Relaxed structures from a DFT study of an O vacancy near the interface of amorphous ZrO2 on amorphous Al2O3

They can include metastable forms and reference structures, such as a clean host or a free molecule. Learned potentials proposed many of the starting structures, and made any amorphous part.

A reaction's end (Al52HO157Zr40, charge +1), relaxed in r2SCAN:
250
Lattice="11 0 0 0 11 0 0 0 23.5601" pbc="T T T"
O 0.691 4.496 0.133
Al 3.276 7.121 0.073
Zr 0.01 6.546 0.152
Zr 4.612 2.239 0.413
Zr 1.104 9.451 0.37
O 9.595 3.08 0.51
O 3.718 5.396 0.55
O 7.059 7.231 0.517
O 2.302 0.137 0.572
Zr 8.116 1.775 0.813
O 10.084 8.277 1.047
Zr 4.475 9.969 1.037
Zr 8.023 8.891 1.061
O 1.649 7.538 1.278
O 4.365 7.76 1.413
O 8.58 10.921 1.44
O 7.432 4.97 1.581
O 0.837 1.923 1.66
O 6.302 9.796 1.766
Zr 5.347 5.781 1.865
O 4.336 1.06 1.989
O 4.997 3.659 2.001
Zr 10.996 3.786 2.145
O 10.204 5.851 2.114
O 0.763 9.793 2.393
O 6.962 1.607 2.607
O 3.336 9.858 2.718
Zr 2.084 0.584 2.754
Zr 10.643 8.043 3.049
O 1.618 4.306 3.056
O 8.5 8.92 3.118
Zr 2.963 7.917 3.243
Zr 8.298 5.337 3.369
O 3.936 6.135 3.369
O 6.656 6.692 3.384
Zr 7.441 10.767 3.435
Zr 5.18 2.381 3.582
O 9.491 3.587 3.565
O 1.246 7.042 3.919
O 3.29 1.6 4.107
O 9.069 0.737 4.224
O 6.956 3.936 4.225
O 9.389 6.951 4.404
O 0.984 0.739 4.469
O 6.064 9.566 4.471
Zr 2.656 4.986 4.585
O 4.409 3.907 4.706
Zr 7.46 7.934 4.886
Zr 8.358 2.515 5.032
O 10.916 8.963 4.966
O 6.475 1.472 5.184
O 3.429 8.382 5.169
Zr 10.424 10.831 5.52
O 1.804 3.399 5.644
O 8.49 9.658 5.644
O 7.505 6.002 5.753
Zr 2.344 1.42 5.965
Zr 5.826 4.755 5.99
Zr 10.899 7.144 6.057
Zr 4.775 9.469 6.126
O 1.592 5.912 6.159
O 4.162 0.433 6.271
O 10.052 1.998 6.29
O 10.172 5.165 6.282
O 4.168 5.934 6.427
O 7.674 3.476 6.728
O 6.509 8.341 6.701
O 1.315 10.873 6.788
O 4.85 3.291 7.221
Zr 0.717 4.131 7.197
Zr 5.778 1.465 7.392
O 1.106 8.098 7.45
O 7.812 0.851 7.639
Zr 8.484 5.254 7.555
Zr 2.888 6.911 7.628
Zr 7.831 9.758 7.559
O 9.941 10.474 7.592
O 9.412 7.305 7.669
O 1.546 2.345 7.925
O 5.827 10.408 7.926
O 6.41 5.34 8.019
O 3.765 8.761 7.976
Zr 9.591 1.639 8.264
O 9.989 3.758 8.443
O 1.52 5.487 8.547
Zr 0.762 9.877 8.453
O 3.953 1.04 8.842
Zr 5.102 4.237 9.071
O 6.172 2.418 9.234
H 6.154 7.845 9.263
O 4.054 6.108 9.41
O 0.032 0.758 9.54
O 8.352 9.248 9.472
Zr 4.293 10.137 9.48
O 8.586 5.61 9.595
Zr 2.237 1.812 9.784
O 3.203 3.678 9.809
O 2.2 10.443 9.836
Zr 9.509 7.45 9.895
O 5.82 8.346 10.022
O 0.074 8.744 10.072
O 8.954 2.163 10.157
O 2.271 7.43 10.408
Zr 2.045 5.323 10.483
O 0.811 3.674 10.63
Zr 9.586 4.067 10.645
O 5.86 10.899 10.678
Zr 5.681 1.9 11.143
O 5.639 4.073 11.098
O 10.701 6.057 11.082
Zr 4.297 7.273 11.106
Zr 7.381 9.677 11.238
O 3.755 1.588 11.438
O 3.772 9.166 11.405
Zr 10.224 0.897 11.484
O 8.474 7.859 11.585
Zr 1.562 9.024 11.613
O 1.322 1.442 11.77
O 8.249 0.339 11.956
O 8.255 4.448 12.143
O 3.272 5.882 12.205
O 10.208 2.757 12.311
Al 6.544 5.033 12.251
O 10.939 10.122 12.315
Al 0.92 3.181 12.383
Al 2.783 1.228 12.913
Al 10.815 6.289 12.873
O 6.497 2.057 12.971
O 1.159 7.483 13.033
Al 7.575 7.296 13.095
O 6.947 9.063 13.14
O 0.771 4.81 13.18
O 2.13 10.458 13.377
O 2.26 2.895 13.55
Al 8.123 1.334 13.57
O 9.163 6.303 13.681
O 4.259 0.627 13.835
Al 2.754 6.573 13.817
O 9.831 0.754 13.864
O 6.622 4.641 14.013
Al 8.404 4.549 14.122
O 3.586 8.175 14.075
Al 0.329 10.684 14.083
Al 5.637 1.495 14.447
Al 3.594 9.999 14.425
O 8.645 2.824 14.484
O 4.394 5.869 14.642
O 7.047 0.416 14.734
Al 6.861 9.638 14.84
Al 1.562 4.07 14.854
O 6.784 7.337 14.905
O 0.869 1.195 15.077
Al 10.234 2.128 15.103
Al 4.918 7.53 15.177
Al 5.417 4.615 15.284
O 1.967 5.817 15.262
O 5.179 9.473 15.424
O 10.825 9.632 15.398
O 5.23 2.829 15.54
O 10.85 3.836 15.46
O 8.244 9.157 15.825
O 3.03 10.742 15.944
O 8.424 5.211 15.953
Al 8.211 7.292 16.091
Al 2.195 1.305 16.234
O 2.403 3.166 16.178
O 9.986 7.068 16.385
O 9.639 1.211 16.503
Al 9.317 10.409 16.545
Al 10.242 5.179 16.599
Al 0.058 8.445 16.688
O 4.317 7.359 16.841
O 5.845 4.879 17.05
Al 2.257 6.234 17.007
Al 4.336 10.287 17.164
O 5.258 0.745 17.332
Al 5.489 2.417 17.311
O 1.626 7.904 17.34
O 7.236 2.834 17.524
Al 7.638 4.641 17.491
O 0.711 5.481 17.538
Al 8.498 1.644 17.747
O 7.351 7.15 17.671
O 10.341 9.682 17.816
O 8.013 10.961 17.806
O 2.462 1.518 17.942
Al 2.521 3.363 17.972
Al 5.609 7.622 17.996
O 9.56 4.348 18.088
O 3.184 5.161 18.085
O 5.549 9.353 18.188
O 2.979 10.055 18.396
O 4.393 3.143 18.587
Al 4.899 4.967 18.632
Al 2.129 8.643 18.876
Al 6.912 10.199 18.909
O 1.139 3.525 19.135
Al 0.126 5.032 19.214
O 7.59 5.092 19.237
O 9.104 2.04 19.324
O 5.307 6.578 19.358
Al 10.675 10.358 19.422
Al 2.661 0.484 19.453
Al 7.993 6.924 19.453
O 9.727 6.817 19.648
O 0.834 0.612 19.75
O 7.659 8.806 19.71
Al 8.787 3.818 19.768
O 0.67 8.966 19.837
O 1.111 6.217 20.165
O 3.039 7.899 20.161
O 6.674 0.404 20.265
Al 0.966 2.289 20.388
O 5.321 4.42 20.448
O 2.721 1.983 20.476
Al 3.95 3.197 20.577
Al 10.993 7.529 20.591
O 9.422 10.765 20.569
Al 8.234 1.262 20.717
O 10.226 4.225 20.731
O 3.724 10.615 20.764
Al 2.675 6.292 21.001
O 7.812 3.028 21.062
Al 5.688 6.065 21.178
O 7.254 6.918 21.19
O 2.96 4.51 21.347
Al 5.252 0.266 21.442
Al 7.225 8.659 21.416
Al 3.942 8.86 21.383
O 5.039 2.207 21.596
O 5.643 9.343 21.703
Al 6.349 3.448 21.844
O 4.3 6.94 21.942
O 0.408 2.393 22.094
O 0.037 8.053 22.297
Al 9.497 10.603 22.318
O 8.425 0.982 22.493
Al 10.307 3.838 22.539
O 6.329 5.052 22.607
O 8.376 9.267 22.604
O 1.927 6.34 22.658
O 9.38 5.49 22.939
O 3.085 8.912 23.041
Al 2.46 4.534 23.113
O 0.029 10.941 23.077
O 5.086 0.339 23.225
O 2.727 2.761 23.438
Al 1.238 1.517 23.483
O 6.56 2.689 23.509
Al 7.71 5.696 23.5

A reaction's end (Al52HO157Zr40, charge +1), relaxed in r2SCAN:
250
Lattice="11 0 0 0 11 0 0 0 23.5601" pbc="T T T"
O 0.697 4.499 0.128
Al 3.277 7.123 0.071
Zr 0.016 6.547 0.15
Zr 4.612 2.255 0.416
Zr 1.107 9.454 0.365
O 9.603 3.085 0.508
O 3.719 5.399 0.542
O 7.069 7.233 0.508
O 2.309 0.139 0.563
Zr 8.117 1.79 0.812
O 10.09 8.271 1.05
Zr 4.471 9.975 1.018
Zr 8.037 8.883 1.066
O 1.653 7.541 1.27
O 4.371 7.763 1.403
O 8.571 10.928 1.427
O 7.441 4.969 1.585
O 0.843 1.922 1.656
O 6.3 9.789 1.75
Zr 5.358 5.783 1.858
O 4.338 1.074 1.986
O 5 3.668 1.992
Zr 10.998 3.785 2.144
O 10.224 5.847 2.111
O 0.773 9.792 2.383
O 6.97 1.628 2.604
O 3.345 9.862 2.699
Zr 2.082 0.577 2.755
O 1.631 4.294 3.038
Zr 10.675 8.019 3.047
O 8.503 8.933 3.12
Zr 2.991 7.921 3.235
Zr 8.295 5.335 3.391
O 3.956 6.139 3.368
O 6.661 6.698 3.364
Zr 7.412 10.772 3.392
Zr 5.174 2.389 3.582
O 9.491 3.573 3.564
O 1.289 7.011 3.9
O 3.32 1.543 4.134
O 6.949 3.922 4.214
O 9.028 0.681 4.261
O 0.969 0.733 4.449
O 9.416 6.948 4.389
O 6.09 9.607 4.49
Zr 2.64 5.004 4.571
O 4.391 3.915 4.681
Zr 7.477 7.944 4.878
O 10.969 8.942 4.945
Zr 8.364 2.491 5.021
O 3.46 8.41 5.148
O 6.439 1.489 5.183
Zr 10.427 10.793 5.528
O 1.803 3.396 5.619
O 7.546 5.976 5.688
O 8.563 9.545 5.709
Zr 5.824 4.772 5.948
Zr 2.329 1.409 5.959
Zr 10.899 7.145 6.071
O 1.598 5.915 6.168
Zr 4.785 9.461 6.159
O 10.081 1.976 6.271
O 10.201 5.162 6.283
O 4.133 0.435 6.401
O 4.167 5.932 6.431
O 7.727 3.449 6.715
O 6.498 8.321 6.672
O 1.3 10.849 6.762
O 4.885 3.301 7.182
Zr 0.754 4.113 7.197
Zr 5.814 1.464 7.363
Zr 8.509 5.233 7.526
O 1.114 8.088 7.456
O 7.826 0.797 7.561
Zr 7.837 9.682 7.596
O 9.952 10.461 7.607
Zr 2.887 6.9 7.655
O 9.402 7.302 7.679
O 1.649 2.321 7.914
O 6.447 5.362 7.932
O 3.783 8.742 7.979
O 5.858 10.391 7.971
Zr 9.576 1.611 8.23
O 10.047 3.724 8.429
Zr 0.776 9.871 8.452
O 1.554 5.446 8.552
Zr 5.152 4.297 9.001
O 4.169 1.099 9.102
O 6.282 2.49 9.138
O 4.088 6.095 9.408
O 0.047 0.767 9.523
O 8.409 9.276 9.524
Zr 4.349 10.055 9.527
O 8.611 5.556 9.563
O 2.249 10.503 9.743
Zr 2.206 1.784 9.826
O 3.281 3.649 9.771
Zr 9.482 7.419 9.907
O 8.95 2.155 10.108
O 0.079 8.72 10.065
O 5.79 8.467 10.23
O 2.303 7.4 10.349
Zr 2.156 5.285 10.479
O 0.88 3.643 10.641
Zr 9.627 4.034 10.599
Zr 5.438 1.852 10.85
O 5.812 10.918 10.831
O 5.64 4.075 11.032
O 10.679 6.039 11.079
Zr 4.373 7.316 11.075
Zr 7.308 9.587 11.23
Zr 10.182 0.831 11.449
O 3.637 9.171 11.438
O 3.594 1.668 11.498
O 8.385 7.739 11.574
Zr 1.53 8.949 11.621
O 1.237 1.385 11.809
O 8.211 0.35 11.946
O 8.306 4.415 12.156
O 3.296 5.896 12.211
O 10.171 2.712 12.257
H 6.139 6.676 12.343
O 10.902 10.073 12.325
Al 0.875 3.146 12.389
Al 6.634 4.076 12.418
O 6.4 2.28 12.83
Al 10.807 6.263 12.856
Al 2.692 1.207 12.956
O 1.154 7.449 13.027
O 0.704 4.771 13.195
Al 7.564 7.276 13.151
O 7.037 9.061 13.197
O 2.088 10.447 13.417
Al 8.136 1.358 13.487
O 2.199 2.881 13.572
O 9.156 6.306 13.688
O 4.225 0.651 13.815
Al 2.796 6.573 13.819
O 9.808 0.751 13.871
O 6.676 4.701 14.049
O 3.58 8.192 14.106
Al 0.296 10.672 14.077
Al 8.481 4.608 14.196
Al 5.581 1.594 14.339
O 8.624 2.841 14.438
Al 3.579 10.011 14.426
O 6.979 0.522 14.602
O 4.408 5.901 14.66
Al 6.859 9.754 14.818
Al 1.522 4.073 14.851
O 6.795 7.282 14.924
O 0.839 1.188 15.093
Al 10.207 2.125 15.097
O 1.966 5.814 15.247
Al 4.934 7.57 15.188
Al 5.442 4.68 15.311
O 5.198 9.503 15.407
O 10.79 9.64 15.412
O 5.229 2.887 15.5
O 10.802 3.849 15.468
O 8.196 9.221 15.837
O 3.032 10.759 15.947
O 8.435 5.212 15.986
Al 8.189 7.359 16.121
Al 2.174 1.31 16.24
O 2.368 3.172 16.179
O 9.96 7.099 16.401
O 9.608 1.232 16.503
Al 10.229 5.199 16.623
Al 9.319 10.429 16.56
Al 0.051 8.461 16.701
O 4.333 7.4 16.849
Al 2.245 6.243 16.992
O 5.858 4.906 17.065
Al 4.339 10.315 17.166
O 5.258 0.775 17.304
Al 5.485 2.443 17.28
O 1.624 7.917 17.332
O 7.231 2.854 17.516
Al 7.643 4.652 17.515
O 0.704 5.502 17.536
O 7.347 7.185 17.694
Al 8.485 1.661 17.76
O 10.338 9.699 17.829
O 8.01 10.98 17.823
O 2.464 1.527 17.944
Al 2.524 3.371 17.967
Al 5.606 7.655 18.018
O 9.567 4.364 18.111
O 3.184 5.178 18.065
O 5.55 9.388 18.2
O 2.981 10.068 18.394
O 4.393 3.163 18.568
Al 4.892 4.987 18.634
Al 2.135 8.652 18.871
Al 6.92 10.214 18.929
O 1.147 3.539 19.132
Al 0.134 5.043 19.221
O 9.1 2.061 19.33
O 7.598 5.112 19.252
O 5.301 6.593 19.365
Al 10.68 10.372 19.435
Al 2.663 0.494 19.455
Al 7.998 6.944 19.468
O 9.731 6.837 19.655
O 7.662 8.823 19.728
O 0.837 0.627 19.751
Al 8.796 3.838 19.785
O 0.679 8.979 19.836
O 1.12 6.234 20.157
O 3.045 7.911 20.157
O 6.677 0.423 20.274
Al 0.973 2.304 20.389
O 5.325 4.43 20.441
O 2.728 1.995 20.471
Al 3.955 3.209 20.574
Al 0.002 7.544 20.594
O 9.425 10.782 20.575
Al 8.238 1.279 20.725
O 10.243 4.238 20.736
O 3.728 10.626 20.763
Al 2.682 6.304 20.999
O 7.824 3.047 21.075
Al 5.69 6.073 21.181
O 7.253 6.93 21.194
O 2.963 4.521 21.338
Al 5.253 0.283 21.445
Al 7.225 8.667 21.433
Al 3.945 8.871 21.381
O 5.044 2.22 21.591
O 5.643 9.355 21.709
Al 6.352 3.458 21.847
O 4.301 6.948 21.94
O 0.411 2.397 22.091
O 0.042 8.062 22.297
Al 9.496 10.615 22.326
O 8.426 0.995 22.495
Al 10.316 3.843 22.542
O 6.33 5.061 22.609
O 8.383 9.275 22.609
O 1.928 6.346 22.651
O 9.384 5.493 22.937
O 3.086 8.916 23.035
Al 2.462 4.539 23.107
O 0.031 10.949 23.079
O 5.092 0.355 23.224
O 2.728 2.767 23.428
Al 1.244 1.519 23.48
O 6.562 2.699 23.506
Al 7.717 5.693 23.507

A reaction's end (Al52HO157Zr40, charge +1), relaxed in r2SCAN:
250
Lattice="11 0 0 0 11 0 0 0 23.5601" pbc="T T T"
O 0.688 4.501 0.13
Al 3.279 7.123 0.08
Zr 0.003 6.549 0.154
Zr 4.611 2.238 0.414
Zr 1.097 9.457 0.364
O 9.593 3.084 0.51
O 7.039 7.232 0.519
O 2.299 0.14 0.566
O 3.715 5.4 0.556
Zr 8.116 1.773 0.812
O 10.059 8.278 1.031
Zr 4.462 9.974 1.047
Zr 8.005 8.899 1.06
O 1.619 7.545 1.305
O 4.352 7.764 1.425
O 8.572 10.916 1.418
O 7.428 4.974 1.586
O 0.835 1.929 1.654
O 6.288 9.802 1.777
Zr 5.349 5.782 1.868
O 4.333 1.054 1.988
O 4.993 3.656 2.001
Zr 10.992 3.791 2.141
O 10.201 5.852 2.107
O 0.734 9.816 2.375
O 6.96 1.604 2.592
O 3.31 9.852 2.723
Zr 2.072 0.588 2.753
O 1.618 4.31 3.048
Zr 10.624 8.067 3.023
O 8.493 8.923 3.115
Zr 2.957 7.915 3.262
Zr 8.295 5.334 3.38
O 3.93 6.134 3.374
O 6.646 6.688 3.386
Zr 7.419 10.767 3.452
Zr 5.19 2.369 3.577
O 9.493 3.589 3.564
O 1.217 7.055 3.959
O 3.302 1.585 4.109
O 9.081 0.723 4.179
O 6.947 3.915 4.213
O 9.398 6.953 4.388
O 0.983 0.748 4.461
O 6.05 9.546 4.466
Zr 2.673 4.954 4.579
O 4.412 3.889 4.704
Zr 7.468 7.932 4.878
O 10.906 8.979 4.936
Zr 8.357 2.488 5.003
O 6.5 1.421 5.146
O 3.425 8.374 5.184
Zr 10.411 10.836 5.511
O 1.799 3.384 5.638
O 8.467 9.678 5.648
O 7.541 5.969 5.713
Zr 2.359 1.412 5.959
Zr 5.835 4.75 5.977
Zr 10.988 7.135 5.968
Zr 4.787 9.451 6.146
O 1.649 5.894 6.155
O 4.177 0.42 6.293
O 10.033 1.95 6.272
O 10.22 5.193 6.291
O 4.201 5.926 6.441
O 7.714 3.444 6.711
O 6.519 8.313 6.677
O 1.328 10.859 6.758
O 4.875 3.268 7.198
Zr 0.75 4.13 7.215
Zr 5.779 1.434 7.44
O 1.101 8.083 7.431
Zr 8.502 5.217 7.516
Zr 2.909 6.912 7.644
Zr 7.837 9.697 7.583
O 9.954 10.449 7.582
O 7.804 0.803 7.673
O 9.397 7.347 7.651
O 1.579 2.327 7.919
O 5.841 10.362 7.947
O 6.443 5.306 7.979
O 3.758 8.762 7.991
Zr 9.581 1.614 8.253
O 10.016 3.735 8.415
Zr 0.801 9.891 8.425
O 1.521 5.495 8.55
O 4.013 1.041 8.878
Zr 5.113 4.246 9.033
O 6.194 2.447 9.238
O 4.064 6.092 9.384
O 0.022 0.743 9.528
O 8.626 5.602 9.546
O 8.424 9.267 9.531
Zr 4.323 10.108 9.528
Zr 9.599 7.454 9.72
Zr 2.252 1.796 9.788
O 3.222 3.673 9.787
O 2.218 10.476 9.805
O 0.095 8.745 10.049
O 8.952 2.177 10.131
O 5.806 8.479 10.237
O 2.301 7.442 10.342
Zr 2.1 5.331 10.485
O 0.826 3.696 10.628
Zr 9.605 4.061 10.623
O 5.852 10.984 10.703
Zr 4.359 7.328 11.033
Zr 5.642 1.957 11.143
O 5.627 4.115 11.083
O 10.693 6.096 11.055
H 7.572 6.958 11.12
Zr 7.274 9.659 11.188
O 8.256 7.604 11.434
Zr 10.19 0.871 11.47
O 3.724 1.623 11.459
O 3.671 9.195 11.456
Zr 1.562 9.002 11.611
O 1.299 1.434 11.764
O 8.221 0.353 11.941
O 8.263 4.47 12.137
O 3.293 5.925 12.193
O 10.19 2.749 12.281
Al 6.54 5.007 12.264
O 10.916 10.097 12.309
Al 0.9 3.175 12.369
Al 10.817 6.29 12.845
Al 2.752 1.229 12.92
O 6.472 2.099 12.968
O 1.16 7.476 13.018
O 0.737 4.805 13.171
Al 7.546 7.266 13.232
O 7.127 9.045 13.166
O 2.102 10.47 13.395
Al 8.111 1.344 13.532
O 2.232 2.899 13.548
O 9.159 6.345 13.675
O 4.24 0.641 13.841
Al 2.772 6.584 13.805
O 9.823 0.758 13.853
O 6.636 4.669 14.024
Al 8.419 4.549 14.123
O 3.555 8.192 14.123
Al 0.312 10.683 14.074
Al 5.622 1.516 14.441
Al 3.575 10.011 14.427
O 8.64 2.826 14.467
O 7.038 0.44 14.713
O 4.405 5.894 14.65
Al 1.547 4.073 14.846
Al 6.884 9.673 14.841
O 6.776 7.327 14.949
O 0.855 1.194 15.084
Al 10.224 2.127 15.094
O 1.97 5.817 15.248
Al 4.899 7.56 15.202
Al 5.422 4.64 15.295
O 5.197 9.482 15.397
O 10.808 9.638 15.399
O 5.228 2.854 15.538
O 10.834 3.843 15.456
O 8.232 9.169 15.858
O 8.428 5.218 15.954
O 3.028 10.745 15.954
Al 8.21 7.315 16.133
Al 2.184 1.308 16.236
O 2.388 3.168 16.175
O 9.982 7.079 16.4
O 9.627 1.222 16.5
Al 10.238 5.183 16.601
Al 9.321 10.421 16.555
Al 0.058 8.456 16.69
O 4.313 7.383 16.863
Al 2.251 6.238 16.997
O 5.849 4.895 17.057
Al 4.332 10.303 17.174
O 5.258 0.759 17.312
Al 5.486 2.431 17.307
O 1.624 7.91 17.339
O 7.234 2.845 17.524
Al 7.64 4.649 17.497
O 0.708 5.487 17.534
Al 8.495 1.655 17.75
O 7.346 7.155 17.695
O 10.347 9.694 17.82
O 8.016 10.972 17.818
O 2.461 1.523 17.944
Al 2.519 3.368 17.968
Al 5.604 7.637 18.017
O 9.558 4.357 18.09
O 3.183 5.167 18.072
O 5.552 9.37 18.189
O 2.98 10.061 18.404
O 4.391 3.151 18.584
Al 4.894 4.975 18.635
Al 2.13 8.646 18.876
Al 6.918 10.206 18.918
O 1.139 3.533 19.133
Al 0.126 5.04 19.215
O 7.59 5.097 19.245
O 9.104 2.049 19.326
O 5.298 6.584 19.369
Al 10.676 10.365 19.429
Al 2.655 0.491 19.459
Al 7.994 6.925 19.468
O 9.728 6.822 19.654
O 7.657 8.808 19.717
O 0.83 0.622 19.753
Al 8.786 3.824 19.773
O 0.672 8.972 19.838
O 1.112 6.223 20.167
O 3.037 7.905 20.166
O 6.671 0.411 20.268
Al 0.962 2.3 20.389
O 5.317 4.423 20.45
O 2.717 1.992 20.477
Al 3.947 3.204 20.582
Al 10.995 7.537 20.594
O 9.418 10.768 20.57
Al 8.233 1.268 20.717
O 10.228 4.23 20.731
O 3.716 10.623 20.772
Al 2.673 6.3 21.01
O 7.811 3.034 21.064
Al 5.683 6.067 21.185
O 7.249 6.92 21.197
Al 5.248 0.271 21.445
O 2.957 4.519 21.351
Al 7.217 8.661 21.419
Al 3.935 8.867 21.389
O 5.035 2.211 21.598
O 5.637 9.347 21.698
Al 6.347 3.45 21.848
O 4.297 6.944 21.95
O 0.405 2.399 22.093
O 0.039 8.061 22.298
Al 9.489 10.605 22.322
O 8.422 0.988 22.489
Al 10.303 3.842 22.54
O 6.324 5.053 22.612
O 8.366 9.27 22.602
O 1.925 6.35 22.668
O 9.373 5.495 22.938
O 3.079 8.912 23.049
Al 2.458 4.538 23.118
O 0.026 10.947 23.07
O 5.083 0.336 23.227
O 2.727 2.766 23.438
Al 1.238 1.522 23.479
O 6.558 2.689 23.508
Al 7.704 5.7 23.506
